Relaxed structures: amorphous Ta54Hf25Zr21 oxide

A learned potential made each cell by melting and quenching, and DFT then relaxed it at 0 K.

A cell of the glass, with its volume free (Hf8O68Ta16Zr6), relaxed in r2SCAN+rVV10:
98
Lattice="10.7122 0 0 0 10.7122 0 0 0 10.7122" pbc="T T T"
O 9.312 9.056 0.106
O 8.513 2.563 0.247
O 4.882 9.776 0.185
O 7.12 0.368 0.319
Ta 6.514 2.535 0.439
O 9.57 5.442 0.421
Hf 9.25 0.282 0.486
Ta 10.004 7.381 0.512
Hf 2.72 3.124 0.619
Ta 2.25 10.296 0.587
O 4.674 3.433 0.742
Ta 4.505 7.691 0.787
O 8.101 7.131 1.145
O 0.53 10.481 1.123
O 0.598 2.77 1.435
O 6.896 4.387 1.385
O 2.921 8.632 1.42
O 4.197 6.056 1.598
O 0.546 7.418 1.836
Hf 5.652 10.432 2.033
O 3.416 0.508 2.082
O 6.005 1.77 2.128
O 5.738 8.255 2.089
O 9.322 1.047 2.439
O 3.135 3.703 2.572
Hf 5.141 4.581 2.557
O 7.369 9.793 2.881
Zr 7.688 7.689 3.09
Ta 10.577 2.2 3.338
O 6.372 6.126 3.531
O 9.599 8.831 3.476
O 9.242 6.274 3.616
O 9.793 3.774 3.731
Hf 0.884 8.244 3.674
O 1.339 10.203 3.691
Ta 2.916 0.51 3.925
O 4.591 10.063 3.852
O 1.713 2.157 4.019
Zr 8.777 10.556 4.193
O 1.277 5.225 4.267
O 2.811 8.006 4.331
O 6.299 3.843 4.386
O 4.182 5.093 4.377
O 4.131 2.04 4.456
Ta 2.715 4.017 4.45
O 7.162 1.001 4.679
O 10.116 1.212 4.894
Ta 10.153 5.413 4.931
Ta 5.891 2.2 5.141
O 7.571 7.498 5.252
O 0.249 7.347 5.405
Ta 4.193 8.758 5.378
Ta 6.491 5.766 5.494
O 8.175 4.649 5.834
O 4.943 7.037 5.84
O 3.06 10.451 5.759
O 5.979 9.431 5.955
O 8.832 9.806 6.089
O 0.09 3.739 6.215
O 2.975 3.535 6.299
O 9.864 5.875 6.88
O 5.75 2.222 6.968
O 5.513 4.877 6.956
Ta 7.405 8.686 7.019
O 3.457 8.467 7.223
O 0.667 9.293 7.221
O 8.877 2.133 7.342
Ta 9.181 3.984 7.404
O 6.931 6.76 7.392
Ta 0.056 7.501 7.441
O 1.221 0.982 7.451
Zr 1.551 2.927 7.536
Hf 9.656 0.306 7.587
O 1.637 6.236 7.658
Ta 2.517 10.174 7.752
Zr 4.965 6.918 8.031
O 9.103 8.11 8.045
O 7.711 10.42 8.205
O 4.132 0.174 8.279
Zr 4.865 3.471 8.357
O 5.933 8.706 8.431
O 0.068 3.646 8.758
O 3.859 5.331 8.818
O 2.926 3.076 9.006
O 8.523 4.774 8.971
Hf 5.929 10.551 9.283
Ta 2.202 6.106 9.43
O 10.009 0.765 9.481
O 2.003 9.678 9.511
O 5.57 1.812 9.628
O 0.395 7.164 9.591
O 6.293 4.078 9.66
O 3.363 7.523 9.782
O 5.834 6.823 10.19
Hf 7.379 5.557 10.526
O 2.51 1.325 10.655
Zr 10.195 3.655 10.672
O 1.631 4.775 10.685

A cell of the glass, with its volume free (Hf7O68Ta16Zr7), relaxed in r2SCAN+rVV10:
98
Lattice="10.7372 0 0 0 10.7372 0 0 0 10.7372" pbc="T T T"
O 5.97 9.912 0.087
O 8.488 4.197 0.175
Hf 1.872 4.272 0.331
O 1.182 7.779 0.327
Hf 7.261 8.238 0.293
O 3.858 3.515 0.469
O 0.8 10.202 0.676
O 10.272 1.596 0.937
O 8.894 9.325 0.921
O 0.124 5.628 0.952
O 3.184 0.707 1.187
Ta 4.934 2.263 1.451
Ta 1.367 1.043 1.631
Zr 8.429 2.613 1.58
O 7.971 6.875 1.57
Zr 4.488 9.614 1.571
O 6.474 3.162 1.849
O 1.594 2.971 1.878
O 2.553 5.415 1.979
Ta 1.289 6.988 2.031
O 5.932 8.244 2.052
O 5.554 0.597 2.26
O 2.682 8.081 2.74
O 8.384 0.968 2.81
O 10.687 7.994 2.926
O 9.316 3.656 2.961
O 3.999 2.518 3.154
Ta 7.134 7.151 3.287
O 1.131 0.605 3.376
O 6.477 5.392 3.43
Zr 2.31 4.071 3.567
O 3.908 10.084 3.618
O 0.835 5.523 3.776
O 8.159 8.906 3.887
Ta 4.881 0.945 4.218
O 8.859 6.488 4.221
O 6.461 2.067 4.535
O 0.927 2.9 4.515
Zr 9.844 4.607 4.542
Hf 8.132 0.25 4.56
Ta 9.863 8.22 4.598
Hf 2.767 8.748 4.748
Hf 6.16 4.047 4.792
O 3.962 4.444 4.799
O 5.96 7.661 4.764
O 10.081 10.161 4.843
O 6.187 10.443 5.029
Ta 0.526 1.124 5.249
O 0.97 7.973 5.382
O 7.999 3.975 5.536
O 3.381 6.987 5.458
O 3.812 1.532 5.578
O 9.371 1.587 5.681
O 1.768 10.397 5.659
Zr 5.933 8.867 6.324
O 3.952 9.456 6.305
O 10.285 4.021 6.454
Ta 3.772 5.44 6.453
O 9.621 7.44 6.473
O 5.744 4.931 6.575
O 8.068 9.634 6.604
O 1.814 5.35 6.766
O 1.386 1.738 6.892
Hf 3.075 0.408 7.13
Ta 8.634 2.932 7.234
Hf 0.796 7.027 7.27
O 7.075 7.453 7.427
O 3.421 3.811 7.606
O 4.551 6.685 7.823
O 7.348 1.603 7.911
Ta 8.651 8.435 7.915
Zr 0.925 3.626 7.968
O 4.611 1.404 8.146
O 5.684 9.803 8.196
O 10.008 2.392 8.302
O 8.159 4.489 8.261
Zr 6.574 5.714 8.477
O 10.674 5.705 8.496
O 2.254 7.876 8.47
O 10.557 8.342 8.59
O 2.412 10.451 8.886
Ta 6.401 0.438 9.209
Ta 4.159 2.969 9.187
O 10.552 10.596 9.222
O 5.491 4.276 9.273
O 8.037 9.695 9.312
O 2.246 2.785 9.556
O 8.392 6.934 9.571
Ta 3.829 7.227 9.558
Ta 1.227 9.272 9.696
O 0.223 3.926 9.954
O 2.938 5.697 10.017
O 5.726 7.056 10.039
Ta 9.657 5.399 10.216
O 5.351 1.682 10.356
O 7.914 1.202 10.573
Ta 9.441 0.069 10.708
O 3.502 8.715 10.698

A cell of the glass, with its volume free (Hf8O68Ta16Zr6), relaxed in r2SCAN+rVV10:
98
Lattice="11.0294 0 0 0 11.0294 0 0 0 11.0294" pbc="T T T"
O 6.819 2.755 0.036
O 8.046 5.859 0.226
O 9.632 0.998 0.51
Zr 8.954 7.801 0.504
O 0.4 3.615 0.564
O 3.14 4.01 0.609
O 4.281 10.345 0.684
Ta 6.924 4.48 0.92
O 5.331 5.356 0.857
O 10.54 6.554 1.049
Hf 10.867 10.423 1.142
O 2.404 1.472 1.218
O 1.747 9.773 1.165
Hf 3.429 6.016 1.325
O 4.491 7.888 1.287
O 7.146 8.547 1.402
O 7.255 0.246 1.545
O 9.084 4.124 1.474
O 9.427 9.258 1.946
Ta 1.92 3.113 2.041
Ta 3.263 9.178 2.062
O 1.903 5.099 2.391
O 2.363 7.491 2.484
O 6.899 4.259 2.773
Ta 7.641 9.902 2.814
O 0.401 2.429 2.897
O 0.177 10.918 3.026
O 8.561 6.577 3.121
Ta 8.771 4.665 3.279
O 3.109 3.006 3.578
O 8.654 0.293 3.689
O 10.662 5.013 3.724
O 6.036 9.825 3.723
O 3.285 9.693 3.834
Ta 10.265 1.223 3.901
Hf 1.169 6.395 3.883
O 9.233 2.944 4.163
O 10.73 7.821 4.223
O 8.075 8.706 4.648
O 2.634 5.34 4.829
Ta 9.175 7.212 4.928
O 2.175 7.792 5.221
O 2.157 0.435 5.263
O 8.597 5.297 5.265
Ta 3.156 3.435 5.428
O 4.975 7.413 5.384
O 1.013 2.983 5.533
O 10.524 0.749 5.732
Hf 10.251 4.044 5.727
Zr 6.208 9.236 5.731
Ta 2.816 9.686 5.738
O 4.601 2.284 5.911
O 0.34 5.797 5.947
Ta 3.534 6.555 6.152
O 4.494 10.259 6.178
O 4.285 4.75 6.356
O 7.322 10.714 6.533
O 8.849 2.594 6.647
Ta 1.224 1.288 6.709
O 9.435 7.273 7.004
Zr 8.855 0.616 7.215
O 2.607 2.539 7.249
O 6.881 7.953 7.195
O 3.343 8.276 7.229
O 1.523 10.453 7.379
O 9.88 4.591 7.62
Ta 4.692 2.321 7.89
Hf 0.146 6.148 7.924
O 6.519 2.449 8.04
O 2.471 5.961 7.957
O 9.936 10.08 8.003
O 10.993 1.686 8.094
Hf 8.206 3.555 8.291
O 7.296 5.362 8.418
Ta 8.002 7.085 8.367
O 0.851 7.937 8.593
O 4.31 3.808 8.935
O 4.154 0.922 9.034
Ta 0.404 9.702 9.022
O 8.627 1.388 9.149
Hf 3.007 7.766 9.117
O 0.589 4.886 9.51
O 9.7 6.517 9.529
O 4.902 7.999 9.579
Hf 2.575 4.31 9.743
O 2.413 9.602 9.671
O 1.911 2.374 9.812
O 7.665 8.202 9.904
O 9.298 3.598 9.991
Zr 10.904 2.162 10.092
O 6.678 10.786 10.116
O 0.683 0.221 10.308
Zr 2.875 0.444 10.559
O 2.703 6.329 10.575
O 10.385 9.089 10.594
Ta 7.707 1.068 10.889
Zr 5.809 9.047 10.92
Ta 10.2 5.069 11.003

A cell of the glass, with its volume free (Hf7O68Ta16Zr7), relaxed in r2SCAN+rVV10:
98
Lattice="10.8043 0 0 0 10.8043 0 0 0 10.8043" pbc="T T T"
Zr 6.227 0.218 0.32
O 3.308 4.824 0.3
O 1.817 2.707 0.404
Ta 9.884 9.762 0.585
O 8.128 10.159 0.695
O 8.21 3.811 0.752
O 0.434 4.968 0.821
O 8.408 6.494 0.84
O 0.099 0.514 1.212
Ta 3.403 1.793 1.158
O 5.757 5.424 1.217
Ta 6.629 7.129 1.339
Hf 3.693 8.861 1.268
O 4.306 0.078 1.374
O 6.638 1.745 1.372
O 2.551 7.106 1.396
O 5.917 9.206 1.602
Zr 6.49 3.625 1.947
Hf 9.547 5.057 1.888
O 4.359 3.25 1.981
Hf 3.8 5.505 2.082
O 10.433 8.977 2.234
O 4.792 7.384 2.373
O 2.175 9.34 2.459
O 2.285 1.43 2.657
O 7.616 7.784 2.898
Hf 1.014 0.014 3.025
O 7.734 4.959 3.033
O 10.205 6.605 3.066
Zr 1.322 7.362 3.074
O 9.87 3.632 3.363
O 2.397 5.709 3.593
Ta 6.087 9.005 3.649
O 4.823 5.041 3.939
O 6.532 3.061 4.013
Hf 9.246 8.527 4.001
O 4.755 10.163 4.234
O 10.132 10.651 4.156
O 7.585 9.85 4.281
Ta 8.39 3.746 4.485
O 2.77 7.994 4.611
O 4.066 1.87 4.689
O 0.368 8.217 4.818
O 5.575 7.592 4.863
Ta 4.901 3.464 5.136
O 2.162 10.531 5.089
Hf 3.703 6.291 5.222
O 8.491 2.091 5.331
O 8.355 7.65 5.577
Ta 4.029 0.3 5.811
O 8.607 5.033 5.837
Zr 9.93 0.875 5.87
O 3.242 4.266 5.919
O 0.632 2.086 5.996
Ta 1.756 8.887 6.104
O 5.268 5.859 6.542
Ta 6.772 7.174 6.479
O 5.845 0.353 6.622
O 0.031 9.843 6.584
O 5.745 3.36 6.767
O 2.713 7.165 6.869
O 0.463 4.734 7.016
O 3.398 9.737 7.149
O 3.532 1.557 7.218
O 6.285 8.735 7.249
Zr 1.852 3.05 7.264
O 8.796 10.779 7.383
Ta 9.574 5.147 7.534
O 8.839 3.33 7.889
O 9.801 7.168 7.902
O 7.396 6.179 7.999
Ta 6.943 10.493 8.008
O 1.255 8.662 8.154
Ta 10.072 9.162 8.239
Zr 5.029 4.606 8.313
O 1.54 1.15 8.449
O 3.125 4.011 8.67
Ta 2.828 7.485 8.804
O 8.179 9.011 8.84
O 4.363 6.469 8.948
Zr 3.425 0.271 9.034
O 0.706 3.315 9.11
O 7.298 1.229 9.339
O 5.491 10.266 9.294
O 9.209 5.101 9.485
O 1.566 6.315 9.465
O 6.399 3.89 9.567
Hf 8.391 7.019 9.65
O 10.513 10.511 9.605
Ta 8.157 3.083 9.653
Ta 0.649 1.509 10.12
O 3.348 8.889 10.052
O 4.396 1.651 10.208
O 9.649 2.062 10.318
Ta 1.683 4.571 10.275
O 10.062 8.197 10.256
O 6.549 7.613 10.376
O 2.235 0.344 10.698

A cell of the glass, with its volume free (Hf8O68Ta16Zr6), relaxed in r2SCAN+rVV10:
98
Lattice="11.0323 0 0 0 11.0323 0 0 0 11.0323" pbc="T T T"
O 9.152 5.44 0.014
Zr 4.538 9.496 0.026
O 0.45 10.639 0.355
O 3.13 0.017 0.556
O 2.541 5.676 0.554
O 8.187 7.601 0.58
O 8.832 0.375 0.666
Ta 8.267 9.569 0.92
O 6.367 9.638 0.998
O 4.997 3.703 1.222
O 2.266 2.955 1.381
Hf 7.858 5.77 1.627
O 10.749 1.963 1.683
Hf 1.867 9.808 1.699
Ta 3.413 4.552 1.762
O 7.75 3.817 1.873
Hf 8.678 2.124 1.989
O 3.77 9.009 2.011
O 0.848 8.01 2.111
O 0.308 4.877 2.467
O 8.875 9.3 2.614
Ta 0.908 3.116 2.665
O 4.235 5.985 2.754
O 9.29 6.471 2.932
O 6.836 7.002 2.913
O 7.586 0.782 3.041
Zr 5.039 7.926 3.131
Ta 0.234 6.695 3.246
O 1.35 10.819 3.269
O 2.732 4.05 3.501
O 9.388 2.686 3.824
O 6.398 9.258 4.018
Hf 8.279 8.018 4.148
O 1.01 2.388 4.353
O 1.67 6.358 4.355
Ta 7.055 11.03 4.615
O 10.414 7.815 4.66
Zr 3.571 5.394 4.842
O 4.156 7.531 4.822
O 5.449 0.899 4.883
Hf 1.089 0.553 5.058
O 5.614 5.328 5.109
O 8.32 9.679 5.513
O 2.907 0.509 5.703
Ta 9.299 2.872 5.685
O 10.381 4.476 5.706
O 8.065 6.739 5.706
O 10.875 10.122 5.665
O 8.125 1.122 5.856
O 7.694 3.837 6.006
O 4.007 3.481 6.051
O 2.165 8.786 6.097
O 10.55 1.451 6.315
Ta 4.273 1.637 6.309
Ta 0.423 8.313 6.252
Ta 6.872 5.543 6.428
O 3.298 5.87 6.758
Hf 3.95 7.963 6.776
O 0.458 6.564 6.902
O 5.077 9.684 6.888
Zr 9.429 10.842 6.996
O 1.407 3.575 7.232
O 5.708 6.979 7.336
O 5.746 1.256 7.471
Ta 0.041 4.8 7.469
O 3.264 1.872 7.945
O 9.632 3.35 7.891
O 10.682 9.037 7.899
Zr 3.147 4.126 8.037
O 7.816 10.568 8.229
Ta 5.964 10.554 8.284
O 7.062 5.055 8.367
O 3.034 7.831 8.534
O 9.898 5.638 8.8
O 1.75 5.37 8.996
O 7.997 7.419 8.992
O 1.898 10.608 8.982
O 10.318 0.227 9.087
O 4.582 5.289 9.191
Zr 8.576 4.067 9.446
Hf 6.006 6.892 9.359
O 5.847 8.937 9.437
O 4.777 0.13 9.717
Ta 0.538 9.539 9.684
Hf 2.907 1.161 9.871
O 6.834 2.895 9.923
O 0.433 7.486 9.864
O 3.797 3.08 9.953
Ta 2.432 6.904 10.046
O 1.097 2.059 10.137
Ta 9.434 7.135 10.065
Ta 5.449 3.971 10.411
O 9.665 9.1 10.515
Ta 10.553 1.253 10.662
O 4.346 7.431 10.719
O 9.315 2.69 10.784
O 2.137 8.764 10.827
O 6.459 5.588 10.987

A cell of the glass, with its volume free (Hf7O71Ta18Zr6), relaxed in r2SCAN+rVV10:
102
Lattice="11.1742 0 0 0 11.1742 0 0 0 11.1742" pbc="T T T"
Zr 10.507 0.332 0.12
O 8.373 0.47 0.139
O 7.383 9.174 0.323
O 8.708 6.651 0.628
O 3.946 8.118 0.708
O 6.447 1.906 0.793
O 3.154 2.918 0.753
Zr 4.316 6.149 0.759
O 0.586 1.655 1
Ta 7.385 5.344 1.15
Zr 6.576 10.933 1.138
O 5.526 4.394 1.321
Ta 4.935 2.65 1.889
O 2.617 10.187 1.935
O 4.76 0.628 2.087
Ta 1.68 2.663 2.088
O 6.329 6.686 2.12
O 0.533 4.073 2.43
O 10.41 10.802 2.394
O 8.445 4.67 2.492
O 3.315 5.913 2.546
O 5.822 9.608 2.611
O 7.687 0.149 2.826
O 1.306 8.1 3.008
O 9.562 2.288 3.166
O 3.413 2.739 3.201
Ta 4.104 10.327 3.192
O 1.248 1.314 3.468
O 5.89 2.784 3.487
Hf 0.801 10.017 3.471
Ta 9.212 0.615 3.693
Hf 10.066 4.27 3.719
Zr 6.455 7.935 3.659
Ta 2.555 6.993 3.826
O 4.111 8.393 3.793
O 8.397 8.305 4.064
O 10.164 6.191 4.26
O 2.483 10.332 4.537
O 4.648 0.301 4.686
O 1.605 5.681 4.871
O 10.888 0.17 4.97
Hf 4.624 2.621 5.035
O 0.376 3.456 5.006
O 5.703 6.615 4.979
O 11.104 8.963 5.021
Ta 9.748 7.662 5.269
Ta 0.93 1.79 5.352
O 8.909 3.873 5.445
O 8.407 1.032 5.475
O 3.882 4.359 5.467
O 2.78 1.855 5.673
O 3.064 7.233 5.756
O 6.339 8.946 5.779
Ta 3.432 10.98 6.207
O 6.259 2.86 6.261
Ta 4.865 7.579 6.348
Ta 8.049 2.602 6.455
Ta 2.642 5.316 6.53
O 8.307 7.074 6.533
O 9.077 9.616 6.744
O 3.996 9.329 6.79
O 10.781 1.748 6.894
O 1.656 0.152 7.048
O 10.669 7.075 7.028
Zr 10.706 10.702 7.09
O 4.597 0.819 7.226
O 4.352 5.97 7.415
Ta 7.397 8.875 7.372
O 2.342 3.962 7.786
O 1.891 6.536 7.997
O 6.003 7.566 7.959
Ta 9.321 6.182 8.096
O 0.544 9.315 8.124
O 10.325 4.587 8.19
O 7.68 5.191 8.229
O 8.504 2.409 8.338
O 6.697 10.21 8.404
Hf 10.59 2.693 8.723
Hf 5.844 5.549 8.842
Ta 0.824 7.66 8.928
O 8.342 7.939 8.948
Zr 5.068 0.128 9.104
O 10.781 0.411 9.05
O 4.959 3.846 9.107
Hf 1.809 0.48 9.181
O 3.223 10.127 9.242
O 6.429 1.486 9.443
O 1.229 2.444 9.517
O 3.531 1.485 9.58
Hf 3.106 3.517 9.675
O 10.402 6.859 9.669
O 1.83 8.188 10.407
Ta 7.808 2.19 10.467
O 9.795 2.299 10.547
O 3.168 5.333 10.603
O 6.049 6.219 10.7
Ta 8.78 8.237 10.8
O 7.69 4.027 10.911
O 1.389 10.773 10.917
O 10.158 9.43 11.036
O 4.868 10.486 11.059
Ta 3.033 9.572 11.153
